Relaxed structures from a DFT study of the etch step HBr(g) → Br (on 1 Pt) + H (on 1 O) (HBr splitting its H-Br bond, starting over Pt and O) on Pt(111), with a quarter layer of O in fcc hollows (2×2)

They can include metastable forms and reference structures, such as a clean host or a free molecule. Learned potentials proposed many of the starting structures, and made any amorphous part.

A slab (O4Pt64), relaxed in r2SCAN+rVV10 with the first 32 atoms held:
68
Lattice="11.1024 0 0 -5.5512 9.615 0 0 0 22.5" pbc="T T F"
Pt 0 1.603 6
Pt 2.776 1.603 6
Pt 5.551 1.603 6
Pt 8.327 1.603 6
Pt -1.388 4.006 6
Pt 1.388 4.006 6
Pt 4.163 4.006 6
Pt 6.939 4.006 6
Pt -2.776 6.41 6
Pt 0 6.41 6
Pt 2.776 6.41 6
Pt 5.551 6.41 6
Pt -4.163 8.814 6
Pt -1.388 8.814 6
Pt 1.388 8.814 6
Pt 4.163 8.814 6
Pt 1.388 0.801 8.266
Pt 4.163 0.801 8.266
Pt 6.939 0.801 8.266
Pt 9.715 0.801 8.266
Pt 0 3.205 8.266
Pt 2.776 3.205 8.266
Pt 5.551 3.205 8.266
Pt 8.327 3.205 8.266
Pt -1.388 5.609 8.266
Pt 1.388 5.609 8.266
Pt 4.163 5.609 8.266
Pt 6.939 5.609 8.266
Pt -2.776 8.012 8.266
Pt 0 8.012 8.266
Pt 2.776 8.012 8.266
Pt 5.551 8.012 8.266
Pt 2.781 0.003 10.501
Pt 5.546 0.003 10.5
Pt 8.332 0.003 10.5
Pt 11.097 0.003 10.5
Pt 4.164 2.398 10.501
Pt 9.714 2.398 10.5
Pt 0.005 4.81 10.5
Pt 2.77 4.811 10.501
Pt 5.556 4.811 10.501
Pt 8.322 4.811 10.5
Pt 1.388 7.205 10.5
Pt 6.939 7.205 10.501
Pt 1.388 2.404 10.614
Pt 6.939 2.404 10.613
Pt -1.388 7.211 10.613
Pt 4.163 7.211 10.614
Pt -1.388 4.006 12.727
Pt 4.163 4.007 12.728
Pt -4.164 8.814 12.728
Pt 1.388 8.814 12.727
Pt 0.052 1.634 12.862
Pt 2.723 1.633 12.863
Pt 5.604 1.633 12.862
Pt 8.274 1.633 12.862
Pt 1.388 3.945 12.861
Pt 6.939 3.945 12.861
Pt -2.723 6.44 12.862
Pt -0.053 6.44 12.861
Pt 2.828 6.44 12.863
Pt 5.498 6.441 12.862
Pt -1.388 8.752 12.862
Pt 4.163 8.753 12.862
O 4.164 0.8 13.993
O 9.715 0.801 13.994
O 1.387 5.608 13.994
O 6.938 5.608 13.992
